Relaxed structures from a DFT study of the reaction OH* + EtSH → SEt* + H2O (surface group's replacement) on hydroxylated bixbyite In2O3(111), with 3.4 bridging OH per nm²

They can include metastable forms and reference structures, such as a clean host or a free molecule. Learned potentials proposed many of the starting structures, and made any amorphous part.

A slab (C2H16In48O77S), relaxed in r2SCAN+rVV10 with the first 49 atoms held:
144
Lattice="14.3236 0 0 -7.1618 12.4046 0 0 0 27.5" pbc="T T F"
H 4.276 0.312 6.001
H 11.913 3.546 6
H 5.291 8.563 6
H 0.086 6.326 6.257
H -1.729 9.163 6.256
H 1.632 9.319 6.257
O 4.125 0.157 6.938
O 12.12 3.493 6.937
O 5.232 8.755 6.94
O -0.043 6.332 7.211
O 1.694 9.202 7.21
O -1.659 9.272 7.21
O 3.449 5.996 7.621
O -3.697 6.417 7.621
O 0.241 12.394 7.621
O 8.838 3.029 7.812
O 5.363 3.233 7.812
O 7.277 6.14 7.812
O 10.528 0.131 7.859
O 2.008 3.218 7.858
O 8.942 9.053 7.859
In -1.904 5.331 8.169
In 3.492 8.091 8.17
In -1.595 11.385 8.169
In 3.666 1.933 8.328
In 7.031 1.986 8.265
In 10.812 2.209 8.328
In 9.084 5.096 8.264
In 5.364 5.319 8.264
In 7 8.26 8.328
In -0.003 8.269 8.389
In 1.7 5.216 8.525
In -3.497 8.32 8.525
In 1.79 11.269 8.525
In 0.347 2.245 8.673
In -5.394 10.978 8.673
In 5.04 11.583 8.672
O 1.87 0.644 8.817
O 12.826 1.298 8.816
O 6.782 10.46 8.818
O -0.257 4.351 9.133
O 3.517 10.007 9.134
O -3.268 10.448 9.133
O 5.279 0.783 9.196
O 11.002 4.181 9.196
O 5.197 7.437 9.195
O -1.653 7.294 9.305
O 1.667 7.327 9.305
O -0.021 10.185 9.306
O 7.318 2.236 10.332
O 5.45 4.945 10.325
O 8.719 5.206 10.329
O 10.548 1.84 10.532
O 3.479 2.344 10.522
O 7.449 8.214 10.524
O 1.941 4.88 10.687
O -3.906 8.276 10.689
O 1.955 11.647 10.698
O 0.29 2.02 10.847
O -5.56 11.139 10.844
O 5.261 11.648 10.848
In 2.057 0.872 11.162
In 5.414 1.284 11.204
In 12.535 1.345 11.167
In 10.502 4.046 11.205
In 5.564 7.071 11.206
In 6.887 10.183 11.166
In 0.001 4.138 11.31
In -3.582 10.331 11.311
In 3.573 10.338 11.316
In 7.159 4.129 11.362
In 1.786 6.923 11.45
In 8.762 1.194 11.49
In 3.818 4.218 11.458
In 8.903 6.984 11.461
In -2.058 7.392 11.455
In 0.267 10.491 11.462
O -0.293 6.25 11.771
O 1.89 9.023 11.769
O -1.602 9.533 11.773
O -1.932 3.385 11.945
O 5.192 9.039 11.947
O -3.266 12.384 11.942
O 6.871 0.054 12.148
O 10.842 5.926 12.132
O 3.763 6.423 12.126
O 5.594 3.043 12.371
O 8.887 3.319 12.375
O 6.994 6.028 12.374
O 12.651 0.941 13.317
O 1.648 0.983 13.304
O 7.191 10.482 13.302
O 9.123 0.831 13.51
O 0.268 3.948 13.488
O 3.323 4.075 13.46
O 9.023 7.481 13.462
O -3.885 10.192 13.477
O 3.602 10.664 13.497
O 1.492 6.972 13.798
O -1.863 7.622 13.798
O 0.374 10.206 13.813
In 2.108 9.069 13.942
In -0.347 6.035 13.952
In -1.771 9.685 13.953
In -1.684 3.066 14.106
In 5.363 9.416 14.111
In -3.688 12.342 14.102
In -7.152 12.4 14.207
In 7.272 0.032 14.339
In 3.501 6.054 14.325
In 10.653 6.347 14.326
In 8.958 2.963 14.446
In 5.221 3.18 14.444
In 7.281 6.289 14.447
In 10.878 0.189 14.472
In 1.893 2.934 14.465
In 8.752 9.294 14.456
O -2 5.064 14.78
O 3.787 8.137 14.764
O -1.815 11.607 14.77
O 7.037 2.153 14.89
O 8.958 5.053 14.894
O 5.466 5.245 14.891
O 3.674 1.839 15.036
O 10.898 2.3 15.028
O 6.914 8.301 15.037
O 0.034 1.942 15.401
O -5.483 11.408 15.395
O 5.516 11.438 15.388
O 2.178 4.784 15.696
O -4.105 8.131 15.691
S 1.909 11.809 16.249
H 5.532 11.312 16.343
H -5.405 11.527 16.348
H -0.101 1.95 16.354
H 2.357 4.754 16.64
H -4.219 7.994 16.635
H 9.453 1.659 17.034
C 9.02 0.765 17.486
H 7.968 0.961 17.696
H 10.832 0.2 18.521
C 9.779 0.39 18.744
H 2.203 11.895 19.201
H 9.73 1.204 19.472

A slab (C2H16In48O77S), relaxed in r2SCAN+rVV10 with the first 49 atoms held:
144
Lattice="14.3236 0 0 -7.1618 12.4046 0 0 0 27.5" pbc="T T F"
H 4.276 0.312 6.001
H 11.913 3.546 6
H 5.291 8.563 6
H 0.086 6.326 6.257
H -1.729 9.163 6.256
H 1.632 9.319 6.257
O 4.125 0.157 6.938
O 12.12 3.493 6.937
O 5.232 8.755 6.94
O -0.043 6.332 7.211
O 1.694 9.202 7.21
O -1.659 9.272 7.21
O 3.449 5.996 7.622
O -3.696 6.416 7.621
O 0.241 12.394 7.621
O 8.838 3.029 7.812
O 5.363 3.233 7.812
O 7.277 6.14 7.812
O 10.528 0.13 7.859
O 2.008 3.218 7.858
O 8.942 9.052 7.859
In -1.904 5.331 8.169
In 3.492 8.091 8.17
In -1.595 11.385 8.169
In 3.666 1.933 8.328
In 7.031 1.986 8.265
In 10.812 2.209 8.328
In 9.084 5.096 8.264
In 5.364 5.319 8.264
In 7 8.26 8.328
In -0.003 8.269 8.389
In 1.7 5.216 8.525
In -3.497 8.32 8.525
In 1.79 11.269 8.525
In 0.347 2.245 8.673
In -5.394 10.978 8.673
In 5.04 11.583 8.672
O 1.87 0.644 8.817
O 12.826 1.298 8.816
O 6.782 10.46 8.818
O -0.257 4.351 9.133
O 3.517 10.007 9.134
O -3.268 10.448 9.133
O 5.279 0.783 9.196
O 11.002 4.181 9.196
O 5.198 7.437 9.195
O -1.653 7.294 9.305
O 1.667 7.327 9.305
O -0.021 10.185 9.306
O 7.319 2.236 10.332
O 5.45 4.944 10.326
O 8.719 5.206 10.328
O 10.548 1.84 10.533
O 3.479 2.345 10.522
O 7.449 8.214 10.525
O 1.942 4.88 10.687
O -3.907 8.276 10.688
O 1.955 11.647 10.698
O 0.29 2.021 10.847
O -5.56 11.14 10.844
O 5.261 11.648 10.848
In 2.057 0.872 11.162
In 5.414 1.284 11.204
In 12.536 1.346 11.166
In 10.502 4.046 11.205
In 5.564 7.072 11.206
In 6.887 10.183 11.167
In 0.002 4.14 11.31
In -3.582 10.331 11.309
In 3.573 10.338 11.316
In 7.159 4.129 11.362
In 1.787 6.924 11.45
In 8.762 1.194 11.49
In 3.819 4.218 11.459
In 8.902 6.983 11.461
In -2.059 7.392 11.454
In 0.267 10.49 11.463
O -0.292 6.251 11.771
O 1.892 9.023 11.769
O -1.605 9.532 11.771
O -1.93 3.387 11.943
O 5.193 9.039 11.948
O -3.267 12.384 11.942
O 6.87 0.054 12.147
O 10.842 5.926 12.132
O 3.764 6.423 12.126
O 5.597 3.042 12.374
O 8.887 3.319 12.375
O 6.994 6.028 12.374
O 12.652 0.942 13.315
O 1.649 0.985 13.305
O 7.19 10.483 13.303
O 9.121 0.831 13.512
O 0.27 3.949 13.487
O 3.325 4.075 13.461
O 9.023 7.481 13.462
O -3.887 10.193 13.477
O 3.602 10.666 13.496
O 1.492 6.974 13.799
O -1.864 7.623 13.797
O 0.37 10.203 13.803
In 2.107 9.071 13.944
In -0.346 6.037 13.952
In -1.774 9.685 13.952
In -1.682 3.069 14.103
In 5.363 9.417 14.112
In -3.689 12.343 14.102
In -7.152 12.402 14.209
In 7.27 0.028 14.338
In 3.501 6.054 14.325
In 10.654 6.348 14.327
In 8.961 2.964 14.446
In 5.223 3.178 14.446
In 7.282 6.29 14.447
In 10.88 0.192 14.469
In 1.894 2.935 14.464
In 8.751 9.295 14.456
O -1.999 5.066 14.78
O 3.788 8.137 14.763
O -1.816 11.606 14.77
O 7.042 2.151 14.896
O 8.958 5.054 14.894
O 5.467 5.244 14.891
O 3.675 1.839 15.036
O 10.9 2.303 15.022
O 6.914 8.301 15.037
O 0.033 1.943 15.401
O -5.484 11.41 15.396
O 5.514 11.444 15.389
O 2.179 4.783 15.697
O -4.105 8.133 15.691
S 1.915 11.76 16.227
H 5.523 11.331 16.346
H -5.408 11.528 16.348
H -0.101 1.95 16.355
H 2.359 4.753 16.64
H -4.218 7.997 16.635
H 8.523 1.524 17.132
H 10.996 1.408 17.368
C 8.996 0.632 17.545
C 10.361 0.944 18.127
H 8.325 0.229 18.307
H 10.842 0.037 18.501
H 10.265 1.646 18.959

A slab (C2H16In48O77S), relaxed in r2SCAN+rVV10 with the first 49 atoms held:
144
Lattice="14.3236 0 0 -7.1618 12.4046 0 0 0 27.5" pbc="T T F"
H 4.276 0.312 6.001
H 11.913 3.546 6
H 5.291 8.563 6
H 0.086 6.326 6.257
H -1.729 9.163 6.256
H 1.632 9.319 6.257
O 4.125 0.157 6.938
O 12.12 3.493 6.937
O 5.232 8.755 6.94
O -0.043 6.332 7.211
O 1.694 9.202 7.21
O -1.659 9.272 7.21
O 3.449 5.996 7.622
O -3.696 6.416 7.621
O 0.241 12.394 7.621
O 8.838 3.029 7.812
O 5.363 3.233 7.812
O 7.277 6.14 7.812
O 10.528 0.13 7.859
O 2.008 3.218 7.858
O 8.942 9.052 7.859
In -1.904 5.331 8.169
In 3.492 8.091 8.17
In -1.595 11.385 8.169
In 3.666 1.933 8.328
In 7.031 1.986 8.265
In 10.812 2.209 8.328
In 9.084 5.096 8.264
In 5.364 5.319 8.264
In 7 8.26 8.328
In -0.003 8.269 8.389
In 1.7 5.216 8.525
In -3.497 8.32 8.525
In 1.79 11.269 8.525
In 0.347 2.245 8.673
In -5.394 10.978 8.673
In 5.04 11.583 8.672
O 1.87 0.644 8.817
O 12.826 1.298 8.816
O 6.782 10.46 8.818
O -0.257 4.351 9.133
O 3.517 10.007 9.134
O -3.268 10.448 9.133
O 5.279 0.783 9.196
O 11.002 4.181 9.196
O 5.198 7.437 9.195
O -1.653 7.294 9.305
O 1.667 7.327 9.305
O -0.021 10.185 9.306
O 7.319 2.235 10.332
O 5.45 4.945 10.325
O 8.719 5.206 10.329
O 10.549 1.839 10.533
O 3.478 2.344 10.521
O 7.449 8.214 10.524
O 1.94 4.88 10.688
O -3.907 8.276 10.688
O 1.955 11.647 10.698
O 0.29 2.02 10.847
O -5.559 11.14 10.844
O 5.261 11.648 10.849
In 2.057 0.872 11.162
In 5.415 1.283 11.204
In 12.536 1.345 11.167
In 10.502 4.046 11.205
In 5.564 7.072 11.206
In 6.888 10.183 11.166
In 0.001 4.139 11.311
In -3.582 10.331 11.31
In 3.574 10.338 11.316
In 7.16 4.129 11.361
In 8.763 1.194 11.491
In 3.818 4.218 11.457
In 1.786 6.924 11.45
In 8.902 6.983 11.461
In -2.059 7.392 11.454
In 0.267 10.49 11.462
O -0.293 6.25 11.772
O 1.892 9.023 11.769
O -1.604 9.532 11.772
O -1.932 3.385 11.947
O 5.193 9.039 11.948
O -3.266 12.384 11.943
O 6.871 0.054 12.148
O 10.842 5.926 12.132
O 3.763 6.423 12.126
O 5.594 3.044 12.369
O 8.887 3.318 12.375
O 6.994 6.027 12.374
O 12.651 0.942 13.317
O 1.65 0.984 13.305
O 7.192 10.483 13.302
O 9.123 0.83 13.513
O 0.268 3.949 13.488
O 3.324 4.076 13.46
O 9.023 7.482 13.462
O -3.885 10.193 13.478
O 3.603 10.665 13.496
O 1.491 6.973 13.8
O -1.864 7.622 13.798
O 0.371 10.204 13.804
In 2.107 9.07 13.944
In -0.347 6.035 13.952
In -1.773 9.685 13.952
In -1.686 3.066 14.108
In 5.363 9.417 14.112
In -3.686 12.343 14.103
In -7.15 12.401 14.207
In 7.275 0.026 14.338
In 3.5 6.055 14.325
In 10.653 6.348 14.327
In 8.96 2.965 14.446
In 5.221 3.181 14.44
In 7.281 6.29 14.447
In 10.88 0.19 14.472
In 1.894 2.935 14.464
In 8.752 9.295 14.455
O -2.001 5.064 14.78
O 3.788 8.137 14.763
O -1.814 11.607 14.772
O 7.039 2.155 14.886
O 8.958 5.054 14.894
O 5.466 5.245 14.892
O 3.675 1.84 15.038
O 10.896 2.297 15.031
O 6.914 8.302 15.037
O 0.036 1.943 15.4
O -5.482 11.41 15.395
O 5.518 11.44 15.388
O 2.179 4.783 15.697
O -4.105 8.131 15.691
S 1.914 11.756 16.233
H 5.536 11.318 16.343
H -5.404 11.528 16.348
H -0.095 1.953 16.354
H 2.367 4.75 16.64
H -4.223 7.992 16.635
H 9.371 1.578 17.124
H 6.89 1.112 17.266
C 8.982 0.645 17.536
C 7.569 0.806 18.063
H 9.659 0.327 18.33
H 0.047 12.276 18.496
H 7.548 1.577 18.838

A slab (C2H16In48O77S), relaxed in r2SCAN+rVV10 with the first 49 atoms held:
144
Lattice="14.3236 0 0 -7.1618 12.4046 0 0 0 27.5" pbc="T T F"
H 4.276 0.312 6.001
H 11.913 3.546 6
H 5.291 8.563 6
H 0.086 6.326 6.257
H -1.729 9.163 6.256
H 1.632 9.319 6.257
O 4.125 0.157 6.938
O 12.12 3.493 6.937
O 5.232 8.755 6.94
O -0.043 6.332 7.211
O 1.694 9.202 7.21
O -1.659 9.272 7.21
O 3.449 5.996 7.622
O -3.696 6.416 7.621
O 0.241 12.394 7.621
O 8.838 3.029 7.812
O 5.363 3.233 7.812
O 7.277 6.14 7.812
O 10.528 0.13 7.859
O 2.008 3.218 7.858
O 8.942 9.052 7.859
In -1.904 5.331 8.169
In 3.492 8.091 8.17
In -1.595 11.385 8.169
In 3.666 1.933 8.328
In 7.031 1.986 8.265
In 10.812 2.209 8.328
In 9.084 5.096 8.264
In 5.364 5.319 8.264
In 7 8.26 8.328
In -0.003 8.269 8.389
In 1.7 5.216 8.525
In -3.497 8.32 8.525
In 1.79 11.269 8.525
In 0.347 2.245 8.673
In -5.394 10.978 8.673
In 5.04 11.583 8.672
O 1.87 0.644 8.817
O 12.826 1.298 8.816
O 6.782 10.46 8.818
O -0.257 4.351 9.133
O 3.517 10.007 9.134
O -3.268 10.448 9.133
O 5.279 0.783 9.196
O 11.002 4.181 9.196
O 5.198 7.437 9.195
O -1.653 7.294 9.305
O 1.667 7.327 9.305
O -0.021 10.185 9.306
O 7.319 2.235 10.332
O 5.45 4.945 10.325
O 8.719 5.206 10.329
O 10.549 1.84 10.533
O 3.479 2.344 10.522
O 7.449 8.214 10.525
O 1.941 4.88 10.687
O -3.907 8.276 10.688
O 1.955 11.647 10.698
O 0.29 2.02 10.847
O -5.56 11.14 10.844
O 5.261 11.648 10.849
In 2.057 0.872 11.162
In 5.415 1.284 11.204
In 12.536 1.346 11.168
In 10.502 4.046 11.205
In 5.564 7.072 11.206
In 6.887 10.183 11.166
In 0.001 4.139 11.311
In -3.582 10.331 11.31
In 3.573 10.339 11.317
In 7.159 4.129 11.361
In 1.786 6.924 11.45
In 8.762 1.194 11.49
In 3.818 4.218 11.458
In 8.903 6.983 11.461
In -2.059 7.392 11.454
In 0.267 10.489 11.462
O -0.293 6.25 11.771
O 1.893 9.023 11.769
O -1.604 9.532 11.772
O -1.932 3.386 11.946
O 5.192 9.04 11.948
O -3.266 12.384 11.942
O 6.871 0.053 12.148
O 10.842 5.926 12.132
O 3.764 6.423 12.126
O 5.595 3.043 12.371
O 8.887 3.318 12.375
O 6.994 6.028 12.374
O 12.652 0.942 13.318
O 1.65 0.984 13.305
O 7.192 10.482 13.302
O 9.124 0.831 13.511
O 0.269 3.949 13.488
O 3.323 4.075 13.46
O 9.023 7.481 13.462
O -3.886 10.192 13.477
O 3.602 10.667 13.498
O 1.492 6.973 13.799
O -1.864 7.622 13.797
O 0.37 10.201 13.804
In 2.107 9.07 13.944
In -0.346 6.035 13.952
In -1.773 9.684 13.952
In -1.684 3.067 14.107
In 5.363 9.417 14.112
In -3.687 12.343 14.102
In -7.151 12.401 14.207
In 7.274 0.025 14.337
In 3.5 6.055 14.324
In 10.653 6.347 14.326
In 8.96 2.963 14.446
In 5.221 3.181 14.442
In 7.282 6.29 14.447
In 10.879 0.193 14.475
In 1.894 2.934 14.466
In 8.752 9.295 14.456
O -2 5.065 14.78
O 3.788 8.137 14.764
O -1.815 11.605 14.772
O 7.038 2.153 14.888
O 8.958 5.053 14.895
O 5.466 5.245 14.89
O 3.676 1.839 15.037
O 10.898 2.301 15.028
O 6.914 8.301 15.037
O 0.039 1.944 15.401
O -5.482 11.409 15.396
O 5.517 11.439 15.389
O 2.179 4.783 15.697
O -4.104 8.132 15.69
S 1.907 11.771 16.233
H 5.538 11.315 16.344
H -5.404 11.528 16.348
H -0.089 1.955 16.356
H 2.362 4.752 16.64
H -4.217 7.996 16.635
H 9.269 1.614 17.108
H 6.828 1.076 17.273
C 8.93 0.665 17.527
C 7.515 0.765 18.062
H 9.632 0.387 18.316
H 0.018 12.211 18.46
H 7.47 1.507 18.863
